Relaxed surfaces of TiC (Fm-3m)

Miller indices refer to the conventional cell with roughly a = 4.3 Å. A slab's termination, or an adsorbate's site, needn't be the most stable one. Unless it was free, the lattice is the bulk crystal's, which may come from another functional.

A (100) slab with H added as an adsorbate (C16HTi16), relaxed in r2SCAN with the first 16 atoms held:
33
Lattice="6.1203 0 0 0 6.1203 0 0 0 21.1916" pbc="T T F"
C 1.53 1.53 6.074
C 4.59 1.53 6.074
C 1.53 4.59 6.074
C 4.59 4.59 6.074
Ti 0 0 6.18
Ti 3.06 0 6.18
Ti 0 3.06 6.18
Ti 3.06 3.06 6.18
C 0 0 8.262
C 3.06 0 8.262
Ti 1.53 1.53 8.279
Ti 4.59 1.53 8.279
C 0 3.06 8.262
C 3.06 3.06 8.262
Ti 1.53 4.59 8.279
Ti 4.59 4.59 8.279
Ti 0 0 10.409
Ti 3.06 0.002 10.407
C 1.527 1.529 10.439
C 4.593 1.529 10.439
Ti 0 3.061 10.407
Ti 3.06 3.061 10.387
C 1.528 4.594 10.439
C 4.592 4.594 10.439
Ti 1.555 1.558 12.496
Ti 4.565 1.558 12.496
Ti 1.555 4.568 12.495
Ti 4.565 4.568 12.495
C 3.06 0.003 12.617
C 0 3.064 12.617
C 3.06 3.064 12.614
C 0 0.006 12.678
H 0 6.05 13.794

A (100) slab with NH2 added as an adsorbate (C16H2NTi16), relaxed in r2SCAN with the first 16 atoms held:
35
Lattice="6.1203 0 0 0 6.1203 0 0 0 21.1916" pbc="T T F"
C 1.53 1.53 6.074
C 4.59 1.53 6.074
C 1.53 4.59 6.074
C 4.59 4.59 6.074
Ti 0 0 6.18
Ti 3.06 0 6.18
Ti 0 3.06 6.18
Ti 3.06 3.06 6.18
C 0 0 8.262
C 3.06 0 8.262
Ti 1.53 1.53 8.279
Ti 4.59 1.53 8.279
C 0 3.06 8.262
C 3.06 3.06 8.262
Ti 1.53 4.59 8.279
Ti 4.59 4.59 8.279
Ti 0.017 0.017 10.402
C 1.521 1.522 10.429
C 4.587 1.524 10.435
Ti 3.054 3.054 10.381
Ti 6.118 3.058 10.407
C 1.524 4.587 10.435
C 4.596 4.596 10.445
Ti 3.059 6.118 10.407
Ti 4.535 1.548 12.472
Ti 1.548 4.535 12.472
Ti 4.552 4.552 12.502
Ti 1.543 1.543 12.55
C 3.044 3.045 12.626
C 6.1 3.056 12.622
C 3.056 6.1 12.622
C 6.1 6.1 12.823
N 0.502 0.496 14.126
H 5.945 0.975 14.716
H 0.993 5.94 14.707

A (100) slab with NH2 added as an adsorbate (C16H2NTi16), relaxed in r2SCAN with the first 16 atoms held:
35
Lattice="6.1203 0 0 0 6.1203 0 0 0 21.1916" pbc="T T F"
C 1.53 1.53 6.074
C 4.59 1.53 6.074
C 1.53 4.59 6.074
C 4.59 4.59 6.074
Ti 0 0 6.18
Ti 3.06 0 6.18
Ti 0 3.06 6.18
Ti 3.06 3.06 6.18
C 0 0 8.262
C 3.06 0 8.262
Ti 1.53 1.53 8.279
Ti 4.59 1.53 8.279
C 0 3.06 8.262
C 3.06 3.06 8.262
Ti 1.53 4.59 8.279
Ti 4.59 4.59 8.279
Ti 0 0.023 10.425
C 1.532 1.521 10.432
C 4.588 1.521 10.432
Ti 0 3.063 10.411
Ti 3.06 3.053 10.379
C 1.526 4.588 10.44
C 4.594 4.588 10.44
Ti 3.06 6.114 10.397
Ti 1.582 1.524 12.504
Ti 4.539 1.524 12.504
Ti 1.561 4.539 12.486
Ti 4.56 4.539 12.486
C 3.06 3.033 12.615
C 0 3.074 12.623
C 3.06 6.094 12.629
C 0 0.004 12.724
N 0 0.673 14.028
H 0 1.703 14.146
H 0 0.121 14.873

A (100) slab with NH2 added as an adsorbate (C16H2NTi16), relaxed in r2SCAN with the first 16 atoms held:
35
Lattice="6.1203 0 0 0 6.1203 0 0 0 21.1916" pbc="T T F"
C 1.53 1.53 6.074
C 4.59 1.53 6.074
C 1.53 4.59 6.074
C 4.59 4.59 6.074
Ti 0 0 6.18
Ti 3.06 0 6.18
Ti 0 3.06 6.18
Ti 3.06 3.06 6.18
C 0 0 8.262
C 3.06 0 8.262
Ti 1.53 1.53 8.279
Ti 4.59 1.53 8.279
C 0 3.06 8.262
C 3.06 3.06 8.262
Ti 1.53 4.59 8.279
Ti 4.59 4.59 8.279
Ti 0 0 10.446
Ti 3.06 0 10.398
C 1.528 1.531 10.436
C 4.592 1.531 10.436
Ti 0 3.06 10.399
Ti 3.06 3.06 10.377
C 1.528 4.589 10.436
C 4.592 4.589 10.436
Ti 1.57 1.558 12.487
Ti 4.55 1.558 12.487
Ti 1.57 4.563 12.487
Ti 4.55 4.563 12.487
C 3.06 0 12.616
C 3.06 3.06 12.602
C 0 0 12.663
C 0 3.06 12.686
N 0 0 14.106
H 0 0.856 14.653
H 0 5.265 14.653
